Relaxed point defects in GeZnP2 (I-4)

Each is one defect in a periodic cell, named by the atoms that it adds and removes. Nearby atoms may have rearranged, and its site needn't be the most stable one. Unless it was free, the lattice is the bulk crystal's, which may come from another functional.

One Zn vacancy (Ge56P112Zn55), relaxed in r2SCAN:
223
Lattice="-10.8867 0 0 0 -10.8867 0 -2.7217 -2.7217 37.5774" pbc="T T T"
Ge -10.88 -10.884 0.026
Zn -2.727 -8.173 0.003
Ge -5.45 -5.462 0.049
Ge -10.881 -5.426 0.049
Zn -2.717 -2.715 0.003
Ge -5.45 -0.004 0.026
Zn -8.148 -8.085 0.093
Zn -8.182 -2.803 0.093
P -4.084 -9.509 1.342
P -1.375 -6.833 1.337
P -4.069 -4.055 1.337
P -1.359 -1.379 1.342
P -9.528 -9.489 1.357
P -6.802 -1.399 1.357
P -6.834 -6.694 1.479
P -9.497 -4.195 1.48
Zn -8.165 -10.887 2.685
Zn -2.722 -10.887 2.685
Ge -10.883 -8.135 2.702
Ge -5.448 -8.135 2.667
Zn -2.722 -5.444 2.685
Ge -10.883 -2.753 2.668
Ge -5.448 -2.753 2.702
P -9.495 -6.696 3.891
P -6.835 -4.193 3.891
P -6.803 -9.488 4.013
P -1.36 -9.508 4.028
P -4.067 -6.834 4.033
P -1.376 -4.054 4.033
P -9.527 -1.4 4.013
P -4.083 -1.38 4.028
Ge -10.88 -10.891 5.34
Ge -5.45 -10.884 5.34
Zn -8.182 -8.085 5.282
Ge -10.881 -5.462 5.317
Ge -5.449 -5.426 5.317
Zn -8.148 -2.803 5.282
Zn -2.717 -8.173 5.372
Zn -2.727 -2.715 5.372
P -9.506 -9.5 6.648
P -6.824 -1.388 6.648
P -4.074 -9.534 6.695
P -6.819 -6.792 6.673
P -1.372 -6.802 6.693
P -9.511 -4.096 6.673
P -4.072 -4.086 6.693
P -1.369 -1.354 6.695
Ge -8.165 -10.887 7.987
Ge -2.722 -10.887 8.032
Zn -10.881 -8.166 8.03
Zn -5.452 -8.158 8.027
Ge -8.165 -5.444 8.02
Ge -2.722 -5.444 8.026
Zn -10.878 -2.73 8.027
Zn -5.449 -2.722 8.03
P -6.838 -9.528 9.363
P -1.391 -9.515 9.38
P -9.489 -6.814 9.38
P -4.054 -6.813 9.379
P -6.841 -4.074 9.38
P -1.389 -4.075 9.379
P -9.491 -1.36 9.363
P -4.052 -1.373 9.38
Ge -10.884 -10.887 10.679
Ge -5.446 -10.888 10.679
Ge -10.884 -5.446 10.682
Ge -5.446 -5.442 10.682
Zn -8.164 -8.174 10.755
Zn -2.723 -8.163 10.761
Zn -8.166 -2.714 10.755
Zn -2.72 -2.725 10.761
P -9.558 -9.54 12.061
P -4.117 -9.539 12.059
P -6.772 -6.798 12.058
P -1.327 -6.792 12.062
P -9.558 -4.09 12.058
P -4.116 -4.096 12.062
P -6.772 -1.348 12.061
P -1.326 -1.349 12.059
Zn -8.165 -10.887 13.406
Zn -2.722 -10.887 13.402
Ge -10.886 -8.166 13.401
Ge -5.443 -8.166 13.402
Zn -8.165 -5.444 13.4
Zn -2.722 -5.444 13.406
Ge -10.887 -2.722 13.402
Ge -5.443 -2.722 13.401
P -6.807 -9.5 14.749
P -1.364 -9.501 14.748
P -9.523 -6.83 14.747
P -4.079 -6.831 14.749
P -6.807 -4.058 14.747
P -1.364 -4.057 14.749
P -9.523 -1.388 14.749
P -4.079 -1.387 14.748
Zn -10.887 -10.887 16.088
Zn -5.443 -10.888 16.088
Ge -8.165 -8.165 16.096
Ge -2.721 -8.166 16.096
Zn -10.887 -5.444 16.088
Zn -5.443 -5.444 16.088
Ge -8.165 -2.724 16.096
Ge -2.722 -2.722 16.096
P -9.505 -9.527 17.438
P -4.061 -9.528 17.438
P -6.825 -6.803 17.438
P -1.382 -6.804 17.438
P -9.505 -4.085 17.438
P -4.061 -4.084 17.438
P -6.825 -1.361 17.438
P -1.382 -1.36 17.438
Ge -8.165 -10.887 18.782
Ge -2.722 -10.887 18.783
Zn -10.887 -8.166 18.783
Zn -5.443 -8.166 18.783
Ge -8.165 -5.444 18.783
Ge -2.722 -5.444 18.782
Zn -10.887 -2.722 18.783
Zn -5.443 -2.722 18.783
P -9.524 -12.227 20.127
P -4.081 -12.227 20.128
P -12.249 -9.548 20.128
P -6.806 -9.548 20.127
P -9.524 -6.784 20.128
P -4.081 -6.784 20.128
P -12.249 -4.104 20.128
P -6.806 -4.104 20.128
Ge -10.887 -10.888 21.469
Ge -5.443 -10.887 21.469
Zn -8.165 -8.166 21.478
Zn -2.722 -8.166 21.478
Ge -10.887 -5.444 21.469
Ge -5.443 -5.444 21.469
Zn -8.165 -2.722 21.478
Zn -2.722 -2.723 21.478
P -12.221 -12.245 22.818
P -6.778 -12.245 22.818
P -9.552 -9.53 22.818
P -4.109 -9.53 22.818
P -12.222 -6.802 22.818
P -6.778 -6.802 22.818
P -9.552 -4.086 22.818
P -4.109 -4.087 22.818
Zn -8.165 -10.887 24.162
Zn -2.722 -10.887 24.161
Ge -10.887 -8.166 24.163
Ge -5.443 -8.166 24.163
Zn -8.165 -5.444 24.161
Zn -2.722 -5.444 24.162
Ge -10.887 -2.722 24.164
Ge -5.443 -2.722 24.163
P -9.514 -12.281 25.506
P -4.071 -12.282 25.505
P -12.259 -9.493 25.505
P -6.816 -9.493 25.506
P -9.514 -6.838 25.505
P -4.071 -6.838 25.506
P -12.26 -4.05 25.506
P -6.816 -4.05 25.505
Zn -10.887 -10.886 26.805
Zn -5.444 -10.888 26.805
Zn -10.887 -5.445 26.805
Zn -5.443 -5.444 26.805
Ge -8.165 -8.166 26.884
Ge -2.722 -8.166 26.884
Ge -8.165 -2.723 26.884
Ge -2.722 -2.722 26.884
P -12.239 -12.216 28.189
P -6.795 -12.216 28.19
P -9.535 -9.557 28.192
P -4.092 -9.559 28.189
P -12.238 -6.774 28.192
P -6.795 -6.772 28.189
P -9.535 -4.116 28.189
P -4.092 -4.115 28.19
Ge -8.165 -10.888 29.543
Ge -2.722 -10.888 29.542
Zn -10.887 -8.166 29.545
Zn -5.443 -8.166 29.538
Ge -8.165 -5.444 29.542
Ge -2.722 -5.443 29.543
Zn -10.887 -2.722 29.537
Zn -5.444 -2.722 29.542
P -9.523 -12.234 30.888
P -4.077 -12.233 30.89
P -12.252 -9.547 30.892
P -6.809 -9.542 30.887
P -9.522 -6.784 30.892
P -4.078 -6.79 30.887
P -12.251 -4.098 30.888
P -6.81 -4.099 30.89
Zn -10.888 -10.895 32.232
Zn -5.442 -10.885 32.225
Ge -8.168 -8.167 32.235
Ge -2.719 -8.164 32.235
Zn -10.886 -5.436 32.232
Zn -5.445 -5.447 32.225
Ge -8.168 -2.722 32.238
Ge -2.719 -2.723 32.238
P -12.224 -12.259 33.585
P -6.785 -12.246 33.568
P -9.552 -9.526 33.568
P -4.101 -9.525 33.569
P -12.222 -6.805 33.568
P -6.787 -6.807 33.569
P -9.55 -4.072 33.585
P -4.102 -4.085 33.568
Zn -8.171 -10.888 34.918
Zn -2.713 -10.88 34.921
Ge -10.887 -8.166 34.926
Ge -5.444 -8.166 34.92
Zn -8.174 -5.451 34.921
Zn -2.716 -5.444 34.918
Ge -5.444 -2.722 34.914
Ge -10.887 -2.722 34.959
P -4.095 -12.253 36.252
P -9.549 -12.218 36.3
P -12.229 -9.516 36.275
P -6.79 -9.527 36.255
P -9.545 -6.815 36.275
P -4.097 -6.805 36.255
P -12.224 -4.113 36.3
P -6.792 -4.079 36.252
